Relaxed structures from a DFT study of gaseous Nb(NEt2)2; name: bis(diethylamido)niobium

They can include metastable forms and fragments. An ion may have rearranged or come apart. Learned potentials proposed many of the starting structures.

The neutral form of Nb(NEt2)2 (8 C, 20 H, 2 N and 1 Nb atoms, quartet), relaxed in ωB97X-D3(BJ):
31
pbc="F F F"
Nb 0.623 0.542 -0.438
C -0.374 3.711 1.26
C 0.715 2.641 1.18
N 0.264 1.272 1.366
C -0.208 0.922 2.685
C -0.545 -0.56 2.767
H -1.181 3.49 0.544
H -0.814 3.751 2.269
H 0.035 4.708 1.033
H 1.542 2.885 1.877
H 1.183 2.708 0.158
H 0.568 1.174 3.437
H -1.104 1.514 2.956
H 0.332 -1.173 2.502
H -0.869 -0.837 3.782
H -1.358 -0.81 2.067
C -2.103 -1.736 -0.919
C -0.94 -1.919 -1.883
N 0.101 -0.953 -1.625
C 1.23 -0.954 -2.54
C 2.126 -2.191 -2.48
H -2.915 -2.448 -1.137
H -1.774 -1.901 0.119
H -2.509 -0.714 -0.989
H -0.553 -2.953 -1.794
H -1.296 -1.812 -2.928
H 1.868 -0.06 -2.294
H 0.896 -0.774 -3.582
H 2.487 -2.353 -1.452
H 1.577 -3.092 -2.795
H 2.997 -2.08 -3.146

The cation of Nb(NEt2)2 (8 C, 20 H, 2 N and 1 Nb atoms, charge +1, triplet), relaxed in ωB97X-D3(BJ):
31
pbc="F F F"
Nb -0.082 -0.331 -1.06
C 2.029 -0.658 1.667
C 2.176 -1.754 0.63
N 1.317 -1.547 -0.533
C 1.5 -2.557 -1.581
C 0.633 -2.212 -2.794
H 0.991 -0.589 2.029
H 2.674 -0.867 2.533
H 2.33 0.317 1.253
H 3.222 -1.81 0.28
H 1.935 -2.738 1.069
H 1.241 -3.562 -1.204
H 2.56 -2.577 -1.884
H 0.864 -1.194 -3.188
H -0.453 -2.306 -2.589
H 0.827 -2.887 -3.639
C -1.141 1.735 2.474
C -0.361 1.936 1.179
N -0.749 0.998 0.127
C -2.132 1.069 -0.363
C -2.544 2.413 -0.952
H -0.754 2.411 3.251
H -1.042 0.7 2.839
H -2.212 1.956 2.35
H 0.714 1.801 1.353
H -0.493 2.965 0.805
H -2.838 0.732 0.413
H -2.249 0.282 -1.169
H -3.54 2.341 -1.413
H -2.596 3.182 -0.168
H -1.827 2.752 -1.717

The anion of Nb(NEt2)2 (8 C, 20 H, 2 N and 1 Nb atoms, charge -1, triplet), relaxed in ωB97X-D3(BJ):
31
pbc="F F F"
Nb 0.651 0.537 -0.432
C -0.107 3.619 1.62
C 0.934 2.519 1.383
N 0.444 1.161 1.472
C 0.025 0.734 2.778
C -0.336 -0.746 2.793
H -0.946 3.498 0.917
H -0.508 3.581 2.647
H 0.336 4.62 1.469
H 1.805 2.679 2.058
H 1.348 2.665 0.351
H 0.835 0.922 3.519
H -0.852 1.315 3.14
H 0.519 -1.351 2.453
H -0.631 -1.072 3.806
H -1.171 -0.944 2.103
C -2.312 -1.431 -1.051
C -1.167 -1.674 -2.027
N -0.042 -0.828 -1.741
C 1.048 -0.889 -2.69
C 1.814 -2.216 -2.739
H -3.183 -2.065 -1.295
H -1.991 -1.653 -0.022
H -2.617 -0.373 -1.077
H -0.893 -2.752 -1.988
H -1.526 -1.494 -3.066
H 1.782 -0.087 -2.417
H 0.707 -0.618 -3.714
H 2.2 -2.462 -1.738
H 1.167 -3.044 -3.073
H 2.667 -2.152 -3.439
